Relaxed surfaces of MgPbPd2 (Fm-3m)

Miller indices refer to the conventional cell with roughly a = 6.6 Å. A slab's termination, or an adsorbate's site, needn't be the most stable one. Unless it was free, the lattice is the bulk crystal's, which may come from another functional.

A (110) slab (7 Mg, 7 Pb and 14 Pd atoms), relaxed in r2SCAN:
28
Lattice="4.6477 0 0 0 6.5729 0 0 0 28.3631" pbc="T T F"
Pb 0 3.286 6.911
Mg 0 0 7.277
Pd 2.324 1.732 7.423
Pd 2.324 4.84 7.423
Pd 0 1.726 9.471
Pd 0 4.847 9.471
Pb 2.324 0 9.552
Mg 2.324 3.286 9.588
Mg 0 0 11.828
Pd 2.324 1.634 11.886
Pb 0 3.286 11.851
Pd 2.324 4.939 11.886
Pb 2.324 0 14.182
Pd 0 1.632 14.182
Mg 2.324 3.286 14.182
Pd 0 4.941 14.182
Mg 0 0 16.535
Pd 2.324 1.634 16.477
Pb 0 3.286 16.512
Pd 2.324 4.939 16.477
Pb 2.324 0 18.811
Mg 2.324 3.286 18.775
Pd 0 1.726 18.892
Pd 0 4.847 18.892
Pd 2.324 1.732 20.94
Pd 2.324 4.84 20.94
Mg 0 0 21.086
Pb 0 3.286 21.452

A (331) slab (14 Mg, 14 Pb and 28 Pd atoms), relaxed in r2SCAN with the first 22 atoms held:
56
Lattice="9.2954 0 0 2.3239 10.1295 0 0 0 24.9754" pbc="T T F"
Pd 2.324 5.864 10.603
Pd 6.972 5.864 10.603
Pb 4.648 4.265 10.98
Pb 9.295 4.265 10.98
Pd 2.324 2.666 11.357
Pd 6.972 2.666 11.357
Mg 4.648 1.066 11.734
Mg 9.295 1.066 11.734
Pd 4.648 9.596 12.111
Pd 9.295 9.596 12.111
Pb 2.324 7.997 12.488
Pb 6.972 7.997 12.488
Pd 4.648 6.398 12.865
Pd 9.295 6.398 12.865
Mg 2.324 4.798 13.242
Mg 6.972 4.798 13.242
Pd 4.648 3.199 13.619
Pd 9.295 3.199 13.619
Pb 2.324 1.599 13.996
Pb 6.972 1.599 13.996
Pd 0 0 14.373
Pd 4.648 0 14.373
Mg 2.327 9.975 7.541
Pb 2.327 6.669 7.608
Pb 6.972 6.938 7.835
Pd 4.503 8.292 7.949
Pd 9.445 8.3 7.943
Pd 4.674 5.4 8.52
Pd 9.274 5.415 8.52
Mg 2.285 3.733 8.73
Mg 7.009 3.755 8.708
Pb 2.43 0.586 9.245
Pd 9.301 2.107 9.187
Pd 4.651 2.266 9.231
Pb 6.872 0.587 9.258
Pd 6.97 9.034 9.818
Pd 2.323 8.99 9.93
Mg 4.648 7.447 10.345
Mg 9.294 7.449 10.343
Mg 4.648 8.547 14.63
Mg 9.296 8.545 14.633
Pd 6.972 7.004 15.045
Pd 2.325 6.96 15.158
Pd 2.32 3.599 15.744
Pb 4.541 5.278 15.73
Pb 9.395 5.277 15.717
Pd 6.966 3.757 15.789
Mg 4.686 2.132 16.245
Mg 9.258 2.109 16.267
Pd 6.993 0.449 16.455
Pd 2.298 0.464 16.455
Pd 4.793 7.702 17.027
Pd 9.146 7.694 17.033
Pb 2.323 9.056 17.14
Mg 6.968 6.019 17.434
Pb 6.968 9.325 17.367

A (111) slab (8 Mg, 8 Pb and 16 Pd atoms), relaxed in r2SCAN:
32
Lattice="4.6477 0 0 0 8.0501 0 0 0 29.5994" pbc="T T F"
Mg 0 0.195 7.522
Pd 2.324 7.003 8.36
Pd 0 2.738 8.605
Pb 0 5.435 8.595
Pb 2.324 1.546 9.165
Pd 2.324 4.287 9.832
Pd 0 0.083 10.17
Mg 2.324 6.794 11
Mg 0 2.721 11.195
Pd 0 5.419 11.501
Pd 2.324 1.326 12.091
Pb 2.324 4.102 12.762
Pb 0 7.985 12.932
Pd 2.324 6.725 13.876
Pd 0 2.619 13.971
Mg 0 5.312 14.705
Mg 2.324 1.396 14.894
Pd 2.324 4.089 15.629
Pd 0 8.034 15.723
Pb 2.324 6.773 16.667
Pb 0 2.607 16.837
Pd 0 5.382 17.508
Pd 2.324 1.289 18.098
Mg 2.324 3.987 18.405
Mg 0 7.965 18.599
Pd 2.324 6.625 19.43
Pd 0 2.421 19.767
Pb 0 5.163 20.434
Pb 2.324 1.273 21.004
Pd 2.324 3.97 20.995
Pd 0 7.755 21.24
Mg 2.324 6.513 22.078

A (210) slab (7 Mg, 7 Pb and 14 Pd atoms), relaxed in r2SCAN:
28
Lattice="6.5729 0 0 -3.2864 7.3487 0 0 0 24.7082" pbc="T T F"
Pd 1.684 6.264 7.519
Pb 3.406 4.243 7.688
Mg 0.04 4.244 8.149
Pd 4.854 2.267 8.937
Pd 1.726 2.368 9.006
Pb 3.132 0.022 9.085
Mg -0.012 0.024 9.324
Pd -1.692 5.147 10.104
Pd 1.695 5.126 10.167
Pb -0.032 2.915 11.043
Mg 3.312 3.014 11.011
Pd 4.822 0.584 11.403
Pd 1.699 0.604 11.49
Mg 0 5.879 12.354
Pb 3.286 5.879 12.354
Pd 1.587 3.805 13.218
Pd -1.535 3.825 13.305
Mg -0.025 1.395 13.698
Pb 3.318 1.494 13.665
Pd -1.695 6.632 14.541
Pd 1.692 6.61 14.604
Mg 3.298 4.385 15.384
Pb 0.155 4.388 15.623
Pd 1.56 2.041 15.702
Pd 5.005 2.142 15.771
Mg 3.247 0.165 16.559
Pb 6.454 0.167 17.02
Pd -1.684 5.494 17.189
